Relaxed structures from a DFT study of SiH2Cl adsorbed on Si-terminated NiSi2(111)

They can include metastable forms and reference structures, such as a clean host or a free molecule. Learned potentials proposed many of the starting structures, and made any amorphous part.

A slab (ClH2Ni36Si73), relaxed in rev-vdW-DF2 with the first 54 atoms held:
112
Lattice="11.5344 0 0 -5.7672 9.9891 0 0 0 27.5" pbc="T T F"
Si 0 2.22 6
Si 3.845 2.22 6
Si 7.69 2.22 6
Si -1.922 5.55 6
Si 1.922 5.55 6
Si 5.767 5.55 6
Si -3.845 8.879 6
Si 0 8.879 6
Si 3.845 8.879 6
Ni 1.922 1.11 6.785
Ni 5.767 1.11 6.785
Ni 9.612 1.11 6.785
Ni 0 4.44 6.785
Ni 3.845 4.44 6.785
Ni 7.69 4.44 6.785
Ni -1.922 7.769 6.785
Ni 1.922 7.769 6.785
Ni 5.767 7.769 6.785
Si 0 0 7.57
Si 3.845 0 7.57
Si 7.69 0 7.57
Si -1.922 3.33 7.57
Si 1.922 3.33 7.57
Si 5.767 3.33 7.57
Si -3.845 6.659 7.57
Si 0 6.659 7.57
Si 3.845 6.659 7.57
Si 1.922 1.11 9.139
Si 5.767 1.11 9.139
Si 9.612 1.11 9.139
Si 0 4.44 9.139
Si 3.845 4.44 9.139
Si 7.69 4.44 9.139
Si -1.922 7.769 9.139
Si 1.922 7.769 9.139
Si 5.767 7.769 9.139
Ni 0 0 9.924
Ni 3.845 0 9.924
Ni 7.69 0 9.924
Ni -1.922 3.33 9.924
Ni 1.922 3.33 9.924
Ni 5.767 3.33 9.924
Ni -3.845 6.659 9.924
Ni 0 6.659 9.924
Ni 3.845 6.659 9.924
Si 0 2.22 10.709
Si 3.845 2.22 10.709
Si 7.69 2.22 10.709
Si -1.922 5.55 10.709
Si 1.922 5.55 10.709
Si 5.767 5.55 10.709
Si -3.845 8.879 10.709
Si 0 8.879 10.709
Si 3.845 8.879 10.709
Si -1.889 3.31 12.277
Si 1.955 3.31 12.274
Si 5.801 3.31 12.273
Si -3.81 6.64 12.273
Si 0.032 6.64 12.274
Si 3.878 6.64 12.263
Si -5.734 9.971 12.274
Si -1.889 9.97 12.276
Si 1.955 9.972 12.274
Ni 0.036 2.199 13.068
Ni 3.881 2.204 13.061
Ni 7.726 2.2 13.069
Ni -1.887 5.527 13.069
Ni 1.965 5.534 13.055
Ni 5.796 5.533 13.057
Ni -3.813 8.856 13.061
Ni 0.04 8.856 13.062
Ni 3.88 8.851 13.056
Si 9.651 1.08 13.833
Si 0.046 4.421 13.832
Si 7.72 4.422 13.833
Si 1.966 1.085 13.852
Si 5.801 1.086 13.854
Si 3.882 4.419 13.856
Si 1.962 7.747 13.855
Si 5.804 7.748 13.856
Si -1.884 7.752 13.854
Si 3.902 2.193 15.446
Si 1.98 5.519 15.434
Si 5.817 5.521 15.435
Si -3.792 8.843 15.446
Si 0.06 8.845 15.447
Si 3.901 8.845 15.434
Si 0.068 2.181 15.46
Si 7.739 2.184 15.461
Si -1.867 5.525 15.461
Ni 9.67 1.063 16.119
Ni 0.07 4.414 16.118
Ni 7.726 4.419 16.121
Ni 1.989 1.072 16.16
Ni 5.818 1.074 16.164
Ni 3.898 4.41 16.166
Ni -1.865 7.744 16.164
Ni 1.981 7.736 16.164
Ni 5.82 7.738 16.166
Si -1.868 3.299 16.852
Si 1.966 3.303 16.899
Si 5.828 3.305 16.898
Si -3.793 6.619 16.898
Si 0.057 6.616 16.895
Si 3.899 6.628 16.87
Si -5.722 9.966 16.899
Si -1.866 9.957 16.88
Si 1.989 9.962 16.895
Si 9.541 3.382 19.183
H 8.32 2.668 19.667
H -1.989 4.799 19.655
Cl -0.33 2.431 20.001

A slab (ClH2Ni36Si73), relaxed in rev-vdW-DF2 with the first 54 atoms held:
112
Lattice="11.5344 0 0 -5.7672 9.9891 0 0 0 27.5" pbc="T T F"
Si 0 2.22 6
Si 3.845 2.22 6
Si 7.69 2.22 6
Si -1.922 5.55 6
Si 1.922 5.55 6
Si 5.767 5.55 6
Si -3.845 8.879 6
Si 0 8.879 6
Si 3.845 8.879 6
Ni 1.922 1.11 6.785
Ni 5.767 1.11 6.785
Ni 9.612 1.11 6.785
Ni 0 4.44 6.785
Ni 3.845 4.44 6.785
Ni 7.69 4.44 6.785
Ni -1.922 7.769 6.785
Ni 1.922 7.769 6.785
Ni 5.767 7.769 6.785
Si 0 0 7.57
Si 3.845 0 7.57
Si 7.69 0 7.57
Si -1.922 3.33 7.57
Si 1.922 3.33 7.57
Si 5.767 3.33 7.57
Si -3.845 6.659 7.57
Si 0 6.659 7.57
Si 3.845 6.659 7.57
Si 1.922 1.11 9.139
Si 5.767 1.11 9.139
Si 9.612 1.11 9.139
Si 0 4.44 9.139
Si 3.845 4.44 9.139
Si 7.69 4.44 9.139
Si -1.922 7.769 9.139
Si 1.922 7.769 9.139
Si 5.767 7.769 9.139
Ni 0 0 9.924
Ni 3.845 0 9.924
Ni 7.69 0 9.924
Ni -1.922 3.33 9.924
Ni 1.922 3.33 9.924
Ni 5.767 3.33 9.924
Ni -3.845 6.659 9.924
Ni 0 6.659 9.924
Ni 3.845 6.659 9.924
Si 0 2.22 10.709
Si 3.845 2.22 10.709
Si 7.69 2.22 10.709
Si -1.922 5.55 10.709
Si 1.922 5.55 10.709
Si 5.767 5.55 10.709
Si -3.845 8.879 10.709
Si 0 8.879 10.709
Si 3.845 8.879 10.709
Si -1.889 3.31 12.277
Si 1.954 3.309 12.274
Si 5.801 3.309 12.274
Si -3.81 6.64 12.274
Si 0.032 6.64 12.274
Si 3.878 6.639 12.263
Si -5.735 9.97 12.273
Si -1.889 9.97 12.276
Si 1.956 9.971 12.273
Ni 0.034 2.199 13.069
Ni 3.88 2.204 13.062
Ni 7.727 2.199 13.069
Ni -1.887 5.528 13.068
Ni 1.964 5.532 13.055
Ni 5.796 5.532 13.055
Ni 3.88 8.849 13.057
Ni -3.814 8.857 13.061
Ni 0.04 8.857 13.06
Si 9.65 1.078 13.834
Si 0.045 4.421 13.833
Si 7.721 4.421 13.831
Si 1.965 1.085 13.853
Si 5.801 1.085 13.854
Si 3.882 4.42 13.855
Si 1.96 7.746 13.857
Si 5.804 7.746 13.856
Si -1.885 7.753 13.853
Si 3.9 2.193 15.447
Si 1.979 5.519 15.434
Si 5.819 5.519 15.433
Si -3.794 8.845 15.446
Si 0.059 8.846 15.447
Si 3.9 8.841 15.436
Si 0.061 2.183 15.459
Si 7.739 2.182 15.461
Si -1.867 5.531 15.462
Ni 9.668 1.056 16.122
Ni 0.068 4.415 16.119
Ni 7.731 4.417 16.117
Ni 1.984 1.075 16.161
Ni 5.816 1.075 16.163
Ni 3.9 4.41 16.164
Ni -1.867 7.749 16.162
Ni 1.978 7.734 16.166
Ni 5.821 7.734 16.166
Si -1.868 3.296 16.852
Si 1.968 3.306 16.894
Si 5.83 3.307 16.895
Si -3.789 6.615 16.901
Si 0.052 6.615 16.901
Si 3.899 6.627 16.87
Si -5.722 9.96 16.896
Si -1.868 9.958 16.88
Si 1.986 9.96 16.897
Si 9.65 3.164 19.184
H -0.652 2.472 19.671
H 8.424 2.454 19.658
Cl -1.903 5.083 19.994

A slab (ClH2Ni36Si73), relaxed in rev-vdW-DF2 with the first 54 atoms held:
112
Lattice="11.5344 0 0 -5.7672 9.9891 0 0 0 27.5" pbc="T T F"
Si 0 2.22 6
Si 3.845 2.22 6
Si 7.69 2.22 6
Si -1.922 5.55 6
Si 1.922 5.55 6
Si 5.767 5.55 6
Si -3.845 8.879 6
Si 0 8.879 6
Si 3.845 8.879 6
Ni 1.922 1.11 6.785
Ni 5.767 1.11 6.785
Ni 9.612 1.11 6.785
Ni 0 4.44 6.785
Ni 3.845 4.44 6.785
Ni 7.69 4.44 6.785
Ni -1.922 7.769 6.785
Ni 1.922 7.769 6.785
Ni 5.767 7.769 6.785
Si 0 0 7.57
Si 3.845 0 7.57
Si 7.69 0 7.57
Si -1.922 3.33 7.57
Si 1.922 3.33 7.57
Si 5.767 3.33 7.57
Si -3.845 6.659 7.57
Si 0 6.659 7.57
Si 3.845 6.659 7.57
Si 1.922 1.11 9.139
Si 5.767 1.11 9.139
Si 9.612 1.11 9.139
Si 0 4.44 9.139
Si 3.845 4.44 9.139
Si 7.69 4.44 9.139
Si -1.922 7.769 9.139
Si 1.922 7.769 9.139
Si 5.767 7.769 9.139
Ni 0 0 9.924
Ni 3.845 0 9.924
Ni 7.69 0 9.924
Ni -1.922 3.33 9.924
Ni 1.922 3.33 9.924
Ni 5.767 3.33 9.924
Ni -3.845 6.659 9.924
Ni 0 6.659 9.924
Ni 3.845 6.659 9.924
Si 0 2.22 10.709
Si 3.845 2.22 10.709
Si 7.69 2.22 10.709
Si -1.922 5.55 10.709
Si 1.922 5.55 10.709
Si 5.767 5.55 10.709
Si -3.845 8.879 10.709
Si 0 8.879 10.709
Si 3.845 8.879 10.709
Si -1.893 3.309 12.276
Si 1.96 3.308 12.277
Si 5.8 3.307 12.271
Si -3.812 6.638 12.268
Si 0.032 6.648 12.275
Si 3.876 6.637 12.268
Si -5.734 9.975 12.267
Si -1.888 9.972 12.271
Si 1.953 9.973 12.271
Ni 0.036 2.202 13.068
Ni 3.89 2.195 13.079
Ni 7.718 2.196 13.078
Ni -1.885 5.531 13.059
Ni 1.954 5.53 13.061
Ni 5.801 5.528 13.057
Ni -3.814 8.857 13.05
Ni 0.035 8.872 13.079
Ni 3.884 8.856 13.051
Si 1.961 1.085 13.85
Si 9.649 1.085 13.849
Si 3.879 4.42 13.845
Si 7.73 4.421 13.843
Si -1.887 7.749 13.843
Si 1.962 7.749 13.844
Si 5.806 7.747 13.844
Si 5.807 1.089 13.915
Si 0.036 4.42 13.859
Si -1.866 5.515 15.441
Si 1.975 5.515 15.443
Si 5.821 5.529 15.426
Si -3.806 8.841 15.418
Si 3.917 8.838 15.418
Si 0.055 2.191 15.451
Si 3.914 2.181 15.461
Si 7.732 2.185 15.459
Si 0.053 8.85 15.458
Ni 9.664 1.073 16.149
Ni 3.9 4.406 16.143
Ni 7.745 4.407 16.141
Ni -1.872 7.739 16.14
Ni 1.982 7.74 16.142
Ni 1.98 1.075 16.151
Ni 0.055 4.409 16.165
Ni 5.824 7.736 16.156
Ni 5.825 1.06 16.313
Si -1.867 3.3 16.907
Si 1.975 3.3 16.906
Si 5.822 3.361 16.916
Si -3.787 6.626 16.879
Si 0.054 6.629 16.904
Si 3.897 6.627 16.881
Si -1.919 9.923 16.898
Si 2.027 9.924 16.891
Si -5.713 9.958 16.883
Si 5.828 1.205 18.66
H 4.604 1.865 19.219
H 7.049 1.875 19.216
Cl 0.07 9.306 19.64
